Relaxed structures: In0.5Ga0.5P/In0.8125Al0.1875P on GaAs(001)

Each layer is strained to the substrate's lattice, and an alloy is one quasirandom cell.

A superlattice of the two layers (Al5Ga12In31P48), relaxed in r2SCAN:
96
Lattice="7.9917 0 0 0 7.9917 0 0 0 34.8792" pbc="T T T"
Ga 4.031 4.033 0.619
Ga 7.95 4.041 0.616
Ga 4.039 7.949 0.64
In 7.954 7.952 0.624
P 1.996 4.029 1.866
P 5.989 4.084 1.991
P 2.108 7.973 1.978
P 5.887 7.894 2.104
In 2.042 2.043 3.436
In 5.961 2.031 3.486
In 2.031 5.961 3.484
Ga 5.953 5.951 3.455
P 7.873 5.989 4.822
P 0.019 1.992 4.935
P 4.11 5.887 4.943
P 3.988 2.11 5.056
Ga 4.037 4.034 6.416
In 7.959 4.028 6.408
In 7.949 7.95 6.413
In 4.031 7.96 6.414
P 2.107 4.105 7.778
P 5.891 3.998 7.892
P 1.995 7.88 7.894
P 5.99 0.007 8.008
In 2.031 2.031 9.246
Ga 2.036 5.955 9.239
Ga 5.956 2.036 9.268
Ga 5.963 5.964 9.252
P 0.005 5.889 10.508
P 7.885 2.106 10.615
P 3.998 5.989 10.616
P 4.1 1.996 10.723
Ga 4.024 4.026 11.982
Ga 7.957 4.034 11.966
Ga 4.033 7.954 11.99
In 7.962 7.96 11.982
P 1.992 3.989 13.23
P 2.11 0.012 13.339
P 5.992 4.104 13.336
P 5.887 7.879 13.444
In 2.041 2.037 14.844
In 5.961 2.029 14.803
In 2.029 5.96 14.805
Ga 5.954 5.956 14.817
P 7.888 6 16.17
P 7.976 1.982 16.3
P 4.092 5.872 16.285
P 4.025 2.111 16.417
Al 4.039 4.034 17.78
In 7.947 4.034 17.752
In 4.035 7.948 17.75
In 7.939 7.943 17.79
P 2.092 4.028 19.113
P 2.01 7.972 19.235
P 5.896 4.105 19.257
P 5.965 7.883 19.378
In 2.037 2.041 20.68
In 5.958 2.033 20.729
In 2.032 5.959 20.735
Al 5.958 5.957 20.747
P 7.894 5.978 22.107
P 0.016 2.005 22.178
P 4.093 5.888 22.223
P 3.983 2.101 22.295
Al 4.007 4.009 23.679
In 7.981 4.009 23.685
In 4.005 7.975 23.676
In 7.979 7.971 23.678
P 2.103 4.009 25.087
P 5.887 3.995 25.104
P 5.984 0 25.22
P 2.006 7.985 25.203
In 2.038 2.037 26.694
In 5.958 2.035 26.694
In 2.036 5.959 26.692
In 5.955 5.956 26.693
P 7.984 2.016 28.182
P 0 5.974 28.164
P 4.009 2.095 28.303
P 3.995 5.897 28.285
Al 4.008 4.008 29.697
In 7.974 4.006 29.725
In 4.009 7.981 29.723
In 7.971 7.979 29.689
P 2.113 3.984 31.092
P 1.984 0.019 31.208
P 5.873 4.095 31.165
P 6 7.894 31.281
In 5.962 2.034 32.649
Al 5.96 5.959 32.642
In 2.038 2.039 32.706
In 2.032 5.96 32.655
P 7.888 5.884 34.021
P 4.1 5.995 34.13
P 7.97 2.109 34.159
P 4.03 1.992 34.267
